Relaxed structures: Immm K2PtS2(011) on Fm-3m NaCl(100)

3 cells of K2PtS2(011) on 4 of NaCl(100), with [3-11] along [011]; the film is strained by +2.5% and −4.9% in the plane and +1.3% along its normal. The learned potential PET-MAD placed the film on the substrate, for up to three pairs of terminations. DFT then relaxed up to 6 Å on each side of the interface, with the rest of the substrate held and the rest of the film rigid, and the same atoms of each slab alone.

The interface (28 Cl, 24 K, 28 Na, 12 Pt and 24 S atoms), relaxed in r2SCAN+rVV10:
116
Lattice="7.8509 0 0 0 7.8509 0 0 0 53.76" pbc="T T F"
Cl 1.966 1.96 6.867
Cl 5.891 1.96 6.867
Cl 1.966 5.886 6.867
Cl 5.891 5.886 6.867
Na 0.003 3.925 6.973
Na 3.929 3.925 6.973
Na 0.003 7.85 6.973
Na 3.929 7.85 6.973
Cl 0.003 -0.001 9.712
Cl 3.928 -0.001 9.712
Na 1.974 1.968 9.681
Na 5.899 1.968 9.681
Cl 0.003 3.925 9.712
Cl 3.928 3.925 9.712
Na 1.974 5.893 9.681
Na 5.899 5.893 9.681
Na 0 0 12.479
Na 3.926 0 12.479
Cl 1.963 1.963 12.479
Cl 5.888 1.963 12.479
Na 0 3.926 12.479
Na 3.926 3.926 12.479
Cl 1.963 5.888 12.479
Cl 5.888 5.888 12.479
Cl 0 0 15.255
Cl 3.926 0 15.255
Na 1.963 1.963 15.255
Na 5.888 1.963 15.255
Cl 0 3.926 15.255
Cl 3.926 3.926 15.255
Na 1.963 5.888 15.255
Na 5.888 5.888 15.255
Na 0 0 18.031
Na 3.926 0 18.031
Cl 1.963 1.963 18.031
Cl 5.888 1.963 18.031
Na 0 3.926 18.031
Na 3.926 3.926 18.031
Cl 1.963 5.888 18.031
Cl 5.888 5.888 18.031
Cl 7.821 0.027 20.804
Na 1.994 1.938 20.811
Na 5.866 2.005 20.806
Cl 3.903 3.961 20.808
Na 5.933 5.848 20.847
Na 1.926 5.915 20.807
Cl 3.964 7.818 20.827
Cl 0.031 3.899 20.852
Na 7.726 0.133 23.52
Na 3.795 4.067 23.53
Cl 2.084 1.857 23.602
Cl 5.807 2.088 23.584
Cl 1.836 5.986 23.585
Na 4.065 7.733 23.578
Na 0.136 3.786 23.717
Cl 5.986 5.792 23.737
K 5.472 3.557 26.521
K 0.238 6.193 26.512
K 2.794 0.998 26.578
S 5.862 0.505 26.907
S 0.605 3.204 26.901
S 3.301 5.777 26.907
Pt 7.746 1.28 28.15
Pt 2.526 3.901 28.156
Pt 5.166 6.484 28.193
S 1.806 1.989 29.405
S 4.436 4.563 29.418
S 7.088 7.221 29.413
K 4.894 1.505 29.943
K 7.506 4.148 29.934
K 2.295 6.753 29.943
K 0.36 0.824 32.086
K 2.977 3.441 32.086
K 5.594 6.058 32.086
S 3.425 0.375 32.629
S 6.042 2.992 32.629
S 0.808 5.609 32.629
Pt 5.358 1.058 33.852
Pt 0.124 3.675 33.852
Pt 2.741 6.292 33.852
S 7.29 1.743 35.075
S 2.056 4.36 35.075
S 4.673 6.977 35.075
K 2.502 1.293 35.619
K 5.119 3.91 35.619
K 7.736 6.527 35.619
K 5.843 0.575 37.785
K 0.609 3.192 37.785
K 3.226 5.809 37.785
S 1.057 0.126 38.328
S 3.674 2.743 38.328
S 6.291 5.36 38.328
Pt 2.99 0.809 39.55
Pt 5.607 3.426 39.55
Pt 0.373 6.043 39.55
S 4.922 1.494 40.773
S 7.539 4.111 40.773
S 2.305 6.728 40.773
K 0.135 1.044 41.318
K 2.752 3.661 41.318
K 5.369 6.278 41.318
K 3.431 0.36 43.434
K 6.048 2.977 43.434
K 0.814 5.594 43.434
S 1.259 2.531 43.985
S 3.876 5.148 43.985
S 6.493 7.765 43.985
Pt 0.568 0.605 45.211
Pt 3.185 3.222 45.211
Pt 5.802 5.839 45.211
S 2.462 1.332 46.462
S 5.079 3.949 46.462
S 7.696 6.566 46.462
K 5.494 0.919 46.893
K 0.26 3.536 46.893
K 2.877 6.153 46.893

The strained slab of Immm K2PtS2(011) alone (24 K, 12 Pt and 24 S atoms), relaxed in r2SCAN+rVV10:
60
Lattice="7.8509 0 0 0 7.8509 0 0 0 33.6" pbc="T T F"
K 2.83 0.972 6.635
K 5.448 3.589 6.634
K 0.215 6.207 6.636
S 5.864 0.555 7.013
S 0.631 3.172 7.014
S 3.248 5.79 7.013
Pt 7.761 1.276 8.27
Pt 2.528 3.893 8.27
Pt 5.145 6.509 8.271
S 1.832 1.972 9.508
S 4.449 4.588 9.508
S 7.066 7.206 9.508
K 4.901 1.519 10.058
K 7.518 4.137 10.057
K 2.284 6.754 10.057
K 0.35 0.836 12.186
K 2.967 3.453 12.186
K 5.584 6.07 12.186
S 3.416 0.386 12.728
S 6.033 3.003 12.728
S 0.799 5.62 12.728
Pt 5.349 1.07 13.951
Pt 0.115 3.687 13.951
Pt 2.732 6.304 13.951
S 7.281 1.755 15.174
S 2.047 4.372 15.174
S 4.664 6.989 15.174
K 2.493 1.305 15.718
K 5.11 3.922 15.718
K 7.727 6.539 15.718
K 5.833 0.587 17.884
K 0.6 3.204 17.884
K 3.217 5.821 17.884
S 1.048 0.137 18.427
S 3.665 2.754 18.427
S 6.282 5.371 18.427
Pt 2.981 0.821 19.649
Pt 5.598 3.438 19.649
Pt 0.364 6.055 19.649
S 4.913 1.506 20.873
S 7.53 4.123 20.873
S 2.296 6.74 20.873
K 0.125 1.056 21.417
K 2.742 3.673 21.417
K 5.359 6.29 21.417
K 3.422 0.372 23.534
K 6.038 2.989 23.534
K 0.805 5.606 23.534
S 1.25 2.543 24.084
S 3.867 5.16 24.084
S 6.484 7.777 24.084
Pt 0.559 0.617 25.311
Pt 3.176 3.234 25.311
Pt 5.793 5.851 25.311
S 2.453 1.344 26.561
S 5.07 3.961 26.561
S 7.687 6.578 26.561
K 5.485 0.93 26.992
K 0.251 3.547 26.992
K 2.868 6.164 26.992
